Relaxed structures: amorphous Lu0.6P0.4O1.16N0.5 on 4H-SiC

The learned potential PET-MAD made the insulator by melting and quenching. DFT then relaxed each cell, the stacks only partly.

A periodic stack with two interfaces, and hydrogen caps where the channel is cut (C120H24Lu23N22O51P15Si120), relaxed in r2SCAN:
375
Lattice="9.2284 5.328 0 -9.2284 5.328 0 0 0 44.0516" pbc="T T T"
Si -0.002 5.243 0.045
Si -6.145 5.343 0.046
Si 6.177 5.304 0.028
Si -3.059 5.369 0.044
Si -1.54 7.958 0.008
Si 1.537 2.647 0.054
Si -1.577 2.652 0.05
Si 0.013 10.635 0.358
C 3.119 7.099 0.51
C -4.6 4.439 0.593
C 1.578 4.44 0.591
C 4.609 4.432 0.58
C 0.01 7.055 0.567
C 6.141 7.088 0.614
C 1.553 9.74 0.643
C -0.013 1.765 0.678
C 3.062 1.776 0.663
C -1.545 4.427 0.684
C -3.092 7.134 0.655
C -1.518 9.731 0.666
Si 3.091 7.097 2.433
Si 3.079 1.78 2.528
Si -4.609 4.432 2.485
Si -1.543 4.441 2.536
Si 1.558 4.45 2.492
Si 4.603 4.444 2.478
Si -3.082 7.11 2.518
Si 0.006 7.085 2.486
Si 6.137 7.108 2.495
Si 1.546 9.756 2.546
Si -0.004 1.777 2.567
Si -1.539 9.757 2.561
C -1.538 0.888 3.142
C 1.538 0.888 3.142
C -6.152 3.552 3.142
C -3.076 3.552 3.142
C 0 3.552 3.142
C 3.076 3.552 3.142
C 6.152 3.552 3.142
C -4.614 6.216 3.142
C -1.538 6.216 3.142
C 1.538 6.216 3.142
C 4.614 6.216 3.142
C 0 8.88 3.142
Si -1.538 0.888 5.036
Si 1.538 0.888 5.036
Si -6.152 3.552 5.036
Si -3.076 3.552 5.036
Si 0 3.552 5.036
Si 3.076 3.552 5.036
Si 6.152 3.552 5.036
Si -4.614 6.216 5.036
Si -1.538 6.216 5.036
Si 1.538 6.216 5.036
Si 4.614 6.216 5.036
Si 0 8.88 5.036
C -3.076 1.776 5.666
C 0 1.776 5.666
C 3.076 1.776 5.666
C -7.69 4.44 5.666
C -4.614 4.44 5.666
C -1.538 4.44 5.666
C 1.538 4.44 5.666
C 4.614 4.44 5.666
C 7.69 4.44 5.666
C -3.076 7.104 5.666
C 0 7.104 5.666
C 3.076 7.104 5.666
Si -3.076 1.776 7.554
Si 0 1.776 7.554
Si 3.076 1.776 7.554
Si -7.69 4.44 7.554
Si -4.614 4.44 7.554
Si -1.538 4.44 7.554
Si 1.538 4.44 7.554
Si 4.614 4.44 7.554
Si 7.69 4.44 7.554
Si -3.076 7.104 7.554
Si 0 7.104 7.554
Si 3.076 7.104 7.554
C 0 0 8.178
C -4.614 2.664 8.178
C -1.538 2.664 8.178
C 1.538 2.664 8.178
C 4.614 2.664 8.178
C -6.152 5.328 8.178
C -3.076 5.328 8.178
C 0 5.328 8.178
C 3.076 5.328 8.178
C 6.152 5.328 8.178
C -1.538 7.992 8.178
C 1.538 7.992 8.178
Si 0 0 10.071
Si -4.614 2.664 10.071
Si -1.538 2.664 10.071
Si 1.538 2.664 10.071
Si 4.614 2.664 10.071
Si -6.152 5.328 10.071
Si -3.076 5.328 10.071
Si 0 5.328 10.071
Si 3.076 5.328 10.071
Si 6.152 5.328 10.071
Si -1.538 7.992 10.071
Si 1.538 7.992 10.071
C -3.076 1.776 10.702
C 0 1.776 10.702
C 3.076 1.776 10.702
C -7.69 4.44 10.702
C -4.614 4.44 10.702
C -1.538 4.44 10.702
C 1.538 4.44 10.702
C 4.614 4.44 10.702
C 7.69 4.44 10.702
C -3.076 7.104 10.702
C 0 7.104 10.702
C 3.076 7.104 10.702
H -3.076 1.776 11.772
H 0 1.776 11.772
H 3.076 1.776 11.772
H -7.69 4.44 11.772
H -4.614 4.44 11.772
H -1.538 4.44 11.772
H 1.538 4.44 11.772
H 4.614 4.44 11.772
H 7.69 4.44 11.772
H -3.076 7.104 11.772
H 0 7.104 11.772
H 3.076 7.104 11.772
H -3.076 1.776 15.632
H 0 1.776 15.632
H 3.076 1.776 15.632
H -7.69 4.44 15.632
H -4.614 4.44 15.632
H -1.538 4.44 15.632
H 1.538 4.44 15.632
H 4.614 4.44 15.632
H 7.69 4.44 15.632
H -3.076 7.104 15.632
H 0 7.104 15.632
H 3.076 7.104 15.632
C -3.076 1.776 16.702
C 0 1.776 16.702
C 3.076 1.776 16.702
C -7.69 4.44 16.702
C -4.614 4.44 16.702
C -1.538 4.44 16.702
C 1.538 4.44 16.702
C 4.614 4.44 16.702
C 7.69 4.44 16.702
C -3.076 7.104 16.702
C 0 7.104 16.702
C 3.076 7.104 16.702
Si 0 0 17.333
Si -4.614 2.664 17.333
Si -1.538 2.664 17.333
Si 1.538 2.664 17.333
Si 4.614 2.664 17.333
Si -6.152 5.328 17.333
Si -3.076 5.328 17.333
Si 0 5.328 17.333
Si 3.076 5.328 17.333
Si 6.152 5.328 17.333
Si -1.538 7.992 17.333
Si 1.538 7.992 17.333
C 0 0 19.227
C -4.614 2.664 19.227
C -1.538 2.664 19.227
C 1.538 2.664 19.227
C 4.614 2.664 19.227
C -6.152 5.328 19.227
C -3.076 5.328 19.227
C 0 5.328 19.227
C 3.076 5.328 19.227
C 6.152 5.328 19.227
C -1.538 7.992 19.227
C 1.538 7.992 19.227
Si -3.076 1.776 19.85
Si 0 1.776 19.85
Si 3.076 1.776 19.85
Si -7.69 4.44 19.85
Si -4.614 4.44 19.85
Si -1.538 4.44 19.85
Si 1.538 4.44 19.85
Si 4.614 4.44 19.85
Si 7.69 4.44 19.85
Si -3.076 7.104 19.85
Si 0 7.104 19.85
Si 3.076 7.104 19.85
C -3.076 1.776 21.738
C 0 1.776 21.738
C 3.076 1.776 21.738
C -7.69 4.44 21.738
C -4.614 4.44 21.738
C -1.538 4.44 21.738
C 1.538 4.44 21.738
C 4.614 4.44 21.738
C 7.69 4.44 21.738
C -3.076 7.104 21.738
C 0 7.104 21.738
C 3.076 7.104 21.738
Si -1.538 0.888 22.369
Si 1.538 0.888 22.369
Si -6.152 3.552 22.369
Si -3.076 3.552 22.369
Si 0 3.552 22.369
Si 3.076 3.552 22.369
Si 6.152 3.552 22.369
Si -4.614 6.216 22.369
Si -1.538 6.216 22.369
Si 1.538 6.216 22.369
Si 4.614 6.216 22.369
Si 0 8.88 22.369
C -1.538 0.888 24.262
C 1.538 0.888 24.262
C -6.152 3.552 24.262
C -3.076 3.552 24.262
C 0 3.552 24.262
C 3.076 3.552 24.262
C 6.152 3.552 24.262
C -4.614 6.216 24.262
C -1.538 6.216 24.262
C 1.538 6.216 24.262
C 4.614 6.216 24.262
C 0 8.88 24.262
Si 0.002 1.787 24.839
Si 3.074 1.776 24.887
Si -7.683 4.438 24.871
Si -4.613 4.438 24.893
Si -1.545 4.441 24.915
Si 1.537 4.442 24.894
Si 4.615 4.434 24.912
Si 7.682 4.439 24.892
Si -3.071 7.104 24.899
Si -0.011 7.101 24.908
Si 3.072 7.107 24.852
Si 6.151 7.104 24.907
C 0.005 1.806 26.664
C 3.06 7.117 26.705
C 3.07 1.779 26.756
C -4.622 4.435 26.782
C -1.56 4.44 26.835
C 1.538 4.459 26.793
C 7.677 4.456 26.794
C -3.07 7.119 26.791
C -0.036 7.101 26.812
C 6.134 7.107 26.834
C 1.537 9.766 26.754
C 4.61 4.432 26.869
Si 0.013 0.043 27.208
Si 3.06 5.362 27.336
Si 4.576 7.993 27.349
Si -1.512 2.639 27.41
Si 1.541 2.671 27.399
Si -6.171 5.331 27.428
Si -3.1 5.349 27.443
Si -4.628 7.949 27.401
Si 1.501 7.994 27.37
Si -0.013 5.317 27.463
Si 6.154 5.339 27.506
Si -1.549 8.018 27.472
O 0.082 0.265 28.855
O 3.077 5.671 29.029
N -1.302 2.45 29.118
N 1.409 2.586 29.083
O -0.048 5.223 29.083
O 6.177 5.316 29.148
N -6.042 5.385 29.113
O -4.602 7.667 29.081
O 4.323 7.829 29.071
N 1.602 7.895 29.074
O -1.578 8.168 29.123
N -3.29 5.478 29.2
P 0.143 1.802 29.529
P -4.779 6.099 29.63
P 2.916 7.261 29.564
Lu -1.134 9.957 30.393
Lu -2.003 4.116 30.46
Lu 0.978 5.463 30.868
Lu 4.819 5.461 30.918
Lu -2.601 7.359 30.911
N 0.045 1.204 31.035
O 2.939 6.93 31.046
O -4.649 6.364 31.151
O 3.153 4.145 31.413
O -1.144 5.847 31.393
O 6.404 4.264 31.607
O 0.045 3.658 31.73
O -0.388 8.377 31.735
P 0.387 2.215 32.259
N -3.145 4.013 32.314
O 5.323 6.846 32.557
N 1.944 2.191 32.694
P 2.946 3.483 32.813
P -3.894 2.968 33.248
Lu -5.732 5.922 33.2
O -2.2 7.386 33.208
P -0.734 8 33.177
O 4.219 2.777 33.347
O -0.53 1.786 33.373
N -5.402 3.583 33.618
Lu -1.629 5.115 33.565
O 2.462 4.616 33.686
O 0.167 6.925 33.761
Lu 7 5.917 33.989
O -0.875 9.266 34.034
O -2.994 2.625 34.507
O -0.162 4.254 34.642
N -7.082 5.184 34.918
O 5.521 4.77 35.035
P -6.15 3.845 35.079
Lu -3.223 7.906 35.187
O -4.813 6.369 35.28
Lu 1.401 5.508 35.371
N -2.561 5.545 35.545
O 2.063 8.108 35.67
O -1.052 0.719 35.761
Lu 0.225 9.727 35.917
Lu -0.88 2.917 36.086
N -4.964 3.929 36.184
P -3.983 5.212 36.181
N 3.382 5.764 36.31
P 4.664 4.916 36.372
Lu 2.749 1.83 36.496
O 1.42 3.405 36.532
O 4.431 3.354 36.62
O -1.684 8.316 36.725
O 5.636 5.491 37.417
O 0.899 6.309 37.476
O -1.029 4.347 37.646
N -3.875 5.67 37.736
Lu 2.891 7.321 37.681
Lu -1.554 6.284 37.763
O 0.559 10.108 38.002
O -0.288 2.072 38.102
Lu 7.107 4.389 38.354
O -6.218 6.404 38.446
Lu 0.902 4.257 38.475
P -5.064 5.39 38.834
O -5.64 3.904 38.868
P -0.973 2.015 39.46
P 0.341 10.159 39.544
O -2.496 2.34 39.588
O 3.645 6.22 39.714
O -0.149 8.724 39.816
O 5.91 3.958 39.923
N 8.283 5.777 39.893
O -1.717 6.279 39.919
O 2.82 3.791 39.969
O 1.352 5.677 40.209
N -0.14 3.198 40.266
O -7.68 5.269 40.337
N -4.594 5.703 40.312
P 2.788 5.222 40.624
Lu 5.565 6.11 40.922
Lu 2.82 1.748 41.009
Lu -2.84 4.171 40.977
Lu -3.171 7.501 41.05
Lu -6.142 3.724 41.192
Lu 0.003 7.039 41.201
P -0.045 3.296 41.879
N -4.343 2.803 42.102
N 3.298 5.322 42.104
N 1.551 8.045 42.261
N 1.307 2.64 42.4
N -1.447 2.778 42.403
O -0.012 4.926 42.376
O -4.815 7.848 42.404
O -1.56 7.925 42.432
O 6.366 5.191 42.509
O -6.262 5.413 42.492
O -2.901 5.55 42.499
Si -4.553 2.684 43.833
Si 3.126 5.335 43.839
Si 1.564 7.963 43.924
Si 4.578 2.651 44.033

A periodic stack with two interfaces, and hydrogen caps where the channel is cut (C120H24Lu23N22O51P15Si120), relaxed in r2SCAN:
375
Lattice="9.2284 5.328 0 -9.2284 5.328 0 0 0 44.7944" pbc="T T T"
Si 1.535 2.622 -0.003
Si -9.206 5.322 0.02
Si -6.164 5.337 0.012
Si 4.611 7.986 0.018
Si -1.581 2.621 0.081
Si 3.088 5.305 0.051
Si 6.124 5.301 0.142
C -0.01 1.779 0.637
C 3.086 1.782 0.628
C -4.619 4.439 0.592
C -1.544 4.412 0.599
C 1.538 4.417 0.563
C 7.696 4.466 0.648
C -3.057 7.108 0.601
C 0.003 7.097 0.554
C 3.075 7.085 0.603
C 1.542 9.747 0.644
C 4.602 4.413 0.693
C 6.121 7.085 0.702
Si 0 1.778 2.524
Si -4.617 4.441 2.498
Si -1.539 4.437 2.498
Si 1.537 4.433 2.495
Si 7.696 4.444 2.531
Si -6.148 7.106 2.514
Si -3.072 7.103 2.494
Si 0.001 7.103 2.472
Si 3.074 7.102 2.506
Si 1.538 9.759 2.51
Si 4.611 4.431 2.553
Si 6.144 7.102 2.559
C -1.538 0.888 3.142
C 1.538 0.888 3.142
C -6.152 3.552 3.142
C -3.076 3.552 3.142
C 0 3.552 3.142
C 3.076 3.552 3.142
C 6.152 3.552 3.142
C -4.614 6.216 3.142
C -1.538 6.216 3.142
C 1.538 6.216 3.142
C 4.614 6.216 3.142
C 0 8.88 3.142
Si -1.538 0.888 5.036
Si 1.538 0.888 5.036
Si -6.152 3.552 5.036
Si -3.076 3.552 5.036
Si 0 3.552 5.036
Si 3.076 3.552 5.036
Si 6.152 3.552 5.036
Si -4.614 6.216 5.036
Si -1.538 6.216 5.036
Si 1.538 6.216 5.036
Si 4.614 6.216 5.036
Si 0 8.88 5.036
C -3.076 1.776 5.666
C 0 1.776 5.666
C 3.076 1.776 5.666
C -7.69 4.44 5.666
C -4.614 4.44 5.666
C -1.538 4.44 5.666
C 1.538 4.44 5.666
C 4.614 4.44 5.666
C 7.69 4.44 5.666
C -3.076 7.104 5.666
C 0 7.104 5.666
C 3.076 7.104 5.666
Si -3.076 1.776 7.554
Si 0 1.776 7.554
Si 3.076 1.776 7.554
Si -7.69 4.44 7.554
Si -4.614 4.44 7.554
Si -1.538 4.44 7.554
Si 1.538 4.44 7.554
Si 4.614 4.44 7.554
Si 7.69 4.44 7.554
Si -3.076 7.104 7.554
Si 0 7.104 7.554
Si 3.076 7.104 7.554
C 0 0 8.178
C -4.614 2.664 8.178
C -1.538 2.664 8.178
C 1.538 2.664 8.178
C 4.614 2.664 8.178
C -6.152 5.328 8.178
C -3.076 5.328 8.178
C 0 5.328 8.178
C 3.076 5.328 8.178
C 6.152 5.328 8.178
C -1.538 7.992 8.178
C 1.538 7.992 8.178
Si 0 0 10.071
Si -4.614 2.664 10.071
Si -1.538 2.664 10.071
Si 1.538 2.664 10.071
Si 4.614 2.664 10.071
Si -6.152 5.328 10.071
Si -3.076 5.328 10.071
Si 0 5.328 10.071
Si 3.076 5.328 10.071
Si 6.152 5.328 10.071
Si -1.538 7.992 10.071
Si 1.538 7.992 10.071
C -3.076 1.776 10.702
C 0 1.776 10.702
C 3.076 1.776 10.702
C -7.69 4.44 10.702
C -4.614 4.44 10.702
C -1.538 4.44 10.702
C 1.538 4.44 10.702
C 4.614 4.44 10.702
C 7.69 4.44 10.702
C -3.076 7.104 10.702
C 0 7.104 10.702
C 3.076 7.104 10.702
H -3.076 1.776 11.772
H 0 1.776 11.772
H 3.076 1.776 11.772
H -7.69 4.44 11.772
H -4.614 4.44 11.772
H -1.538 4.44 11.772
H 1.538 4.44 11.772
H 4.614 4.44 11.772
H 7.69 4.44 11.772
H -3.076 7.104 11.772
H 0 7.104 11.772
H 3.076 7.104 11.772
H -3.076 1.776 15.632
H 0 1.776 15.632
H 3.076 1.776 15.632
H -7.69 4.44 15.632
H -4.614 4.44 15.632
H -1.538 4.44 15.632
H 1.538 4.44 15.632
H 4.614 4.44 15.632
H 7.69 4.44 15.632
H -3.076 7.104 15.632
H 0 7.104 15.632
H 3.076 7.104 15.632
C -3.076 1.776 16.702
C 0 1.776 16.702
C 3.076 1.776 16.702
C -7.69 4.44 16.702
C -4.614 4.44 16.702
C -1.538 4.44 16.702
C 1.538 4.44 16.702
C 4.614 4.44 16.702
C 7.69 4.44 16.702
C -3.076 7.104 16.702
C 0 7.104 16.702
C 3.076 7.104 16.702
Si 0 0 17.333
Si -4.614 2.664 17.333
Si -1.538 2.664 17.333
Si 1.538 2.664 17.333
Si 4.614 2.664 17.333
Si -6.152 5.328 17.333
Si -3.076 5.328 17.333
Si 0 5.328 17.333
Si 3.076 5.328 17.333
Si 6.152 5.328 17.333
Si -1.538 7.992 17.333
Si 1.538 7.992 17.333
C 0 0 19.227
C -4.614 2.664 19.227
C -1.538 2.664 19.227
C 1.538 2.664 19.227
C 4.614 2.664 19.227
C -6.152 5.328 19.227
C -3.076 5.328 19.227
C 0 5.328 19.227
C 3.076 5.328 19.227
C 6.152 5.328 19.227
C -1.538 7.992 19.227
C 1.538 7.992 19.227
Si -3.076 1.776 19.85
Si 0 1.776 19.85
Si 3.076 1.776 19.85
Si -7.69 4.44 19.85
Si -4.614 4.44 19.85
Si -1.538 4.44 19.85
Si 1.538 4.44 19.85
Si 4.614 4.44 19.85
Si 7.69 4.44 19.85
Si -3.076 7.104 19.85
Si 0 7.104 19.85
Si 3.076 7.104 19.85
C -3.076 1.776 21.738
C 0 1.776 21.738
C 3.076 1.776 21.738
C -7.69 4.44 21.738
C -4.614 4.44 21.738
C -1.538 4.44 21.738
C 1.538 4.44 21.738
C 4.614 4.44 21.738
C 7.69 4.44 21.738
C -3.076 7.104 21.738
C 0 7.104 21.738
C 3.076 7.104 21.738
Si -1.538 0.888 22.369
Si 1.538 0.888 22.369
Si -6.152 3.552 22.369
Si -3.076 3.552 22.369
Si 0 3.552 22.369
Si 3.076 3.552 22.369
Si 6.152 3.552 22.369
Si -4.614 6.216 22.369
Si -1.538 6.216 22.369
Si 1.538 6.216 22.369
Si 4.614 6.216 22.369
Si 0 8.88 22.369
C -1.538 0.888 24.262
C 1.538 0.888 24.262
C -6.152 3.552 24.262
C -3.076 3.552 24.262
C 0 3.552 24.262
C 3.076 3.552 24.262
C 6.152 3.552 24.262
C -4.614 6.216 24.262
C -1.538 6.216 24.262
C 1.538 6.216 24.262
C 4.614 6.216 24.262
C 0 8.88 24.262
Si -4.609 4.439 24.84
Si -0.011 1.765 24.874
Si 3.07 1.785 24.883
Si 1.551 4.444 24.894
Si 4.626 4.44 24.924
Si -1.538 4.451 24.905
Si -3.081 7.115 24.936
Si 0.005 7.095 24.903
Si 3.084 7.106 24.863
Si 6.144 7.093 24.896
Si -1.54 9.764 24.921
Si 1.532 9.768 24.869
C -0.039 1.758 26.735
C -7.692 4.442 26.733
C -4.605 4.459 26.698
C 3.098 7.132 26.712
C 3.042 1.787 26.794
C 1.586 4.444 26.794
C 4.643 4.444 26.805
C -1.536 4.473 26.834
C 0.034 7.069 26.809
C 6.128 7.104 26.782
C -1.524 9.748 26.808
C -3.098 7.127 26.908
Si -4.622 2.697 27.299
Si 1.468 2.652 27.303
Si -6.167 5.322 27.251
Si -1.573 2.663 27.388
Si -3.111 5.332 27.4
Si 0.065 5.295 27.42
Si 3.162 5.398 27.437
Si 1.588 7.993 27.373
Si 0.01 10.638 27.423
Si 4.53 2.713 27.523
Si 6.185 5.332 27.542
Si -1.472 7.976 27.46
O -5.982 5.221 28.913
O 1.159 2.644 28.968
O -1.632 2.702 28.971
O 3.357 5.667 28.993
O 1.721 8.036 28.955
O -4.658 3.032 29.052
O 0.276 5.051 29.131
O -3.455 5.202 29.118
O -1.303 7.903 29.104
O 0.084 10.601 29.051
N 4.372 2.754 29.238
N 6.312 5.399 29.245
P -4.794 4.526 29.643
P 0.857 3.812 29.96
Lu -2.869 8.766 30.246
Lu -1.217 1.228 30.355
Lu 4.703 6.479 30.424
Lu 0.6 8.837 30.426
P 3.575 3.042 30.604
N 2.235 3.993 30.718
O -0.22 3.53 30.995
N -5.097 4.512 31.16
O 4.543 3.937 31.476
O -2.765 1.608 31.64
O -7.619 5.114 31.646
Lu -1.168 5.638 31.643
N -5.783 7.088 31.573
O -1.224 9.727 31.586
N 0.794 7.057 31.735
P -6.128 5.555 31.893
N -2.388 7.525 32.168
O 3.984 6.416 32.454
Lu 2.273 5.333 32.575
O -2.532 4.445 32.753
P -1.705 8.826 32.872
P 0.483 7.115 33.335
O -6.039 5.514 33.429
Lu -4.343 7.698 33.436
N -0.054 5.585 33.532
Lu 5.738 6.608 33.539
N -0.327 8.516 33.727
N 6.46 4.304 33.761
Lu -8.198 5.183 33.992
O 0.246 1.716 34.191
P -3.046 4.552 34.171
O 1.812 7.21 34.194
N 2.488 4.035 34.347
O -4.114 3.43 34.419
O -3.528 5.949 34.552
Lu 0.221 3.737 34.81
O -1.951 4.06 35.21
N 4.588 3.087 35.635
P 3.39 4.118 35.627
O 5.962 6.382 35.749
O 1.793 9.51 35.853
Lu 6.591 4.389 35.986
O 0.467 5.679 36.299
Lu 2.078 7.141 36.316
O -0.546 10.161 36.394
Lu -3.447 3.042 36.527
N 3.213 5.15 36.79
P 0.802 9.803 37.011
O 0.358 3.441 37.349
Lu -4.337 6.985 37.333
O -3.878 4.95 37.57
P 0.109 4.948 37.602
O 3.769 7.945 37.58
O -2.566 8.082 37.562
O 0.714 8.409 37.748
O -1.331 5.305 37.929
O -7.894 5.572 37.902
N -3.274 2.295 38.734
O 3.528 2.51 38.736
O 0.99 5.535 38.745
Lu -1.021 7.5 38.813
Lu 3.06 4.614 38.994
P 4.329 7.734 39.009
Lu 0.747 1.87 39.182
Lu -2.931 4.714 39.434
O 8.017 6.02 39.439
O 3.615 6.593 39.695
P -2.111 1.9 39.834
O -5.052 3.64 39.94
N -1.17 3.142 40.071
O 1.775 3.511 40.33
O -1.278 5.941 40.426
O -3.991 6.316 40.409
O -1.655 8.562 40.456
Lu 3.528 2.077 40.897
N -7.604 6.076 40.94
O 4.432 4.343 41.033
Lu 0.102 4.534 41.148
N 6.321 6.654 41.111
Lu 7.814 4.835 41.642
Lu -2.486 6.946 41.824
Lu -6.083 3.63 41.896
P 4.552 4.414 42.544
P -7.738 6.102 42.511
P 6.015 7.046 42.587
N 4.692 2.904 43.043
N 0.158 0.098 43.103
O 1.518 2.333 43.11
O -0.005 5.202 43.109
O -3.032 5.378 43.136
N 5.892 5.389 43.132
N -6.323 5.46 43.082
N 4.764 7.904 43.051
O 1.748 8.011 43.091
O -1.869 2.298 43.222
O 3.3 5.157 43.154
O -1.533 8.342 43.164
Si -3.065 5.325 44.732
Si -0.015 5.305 44.708
Si 1.55 7.984 44.703
Si -4.595 7.983 44.787
Si -1.52 8.044 44.763
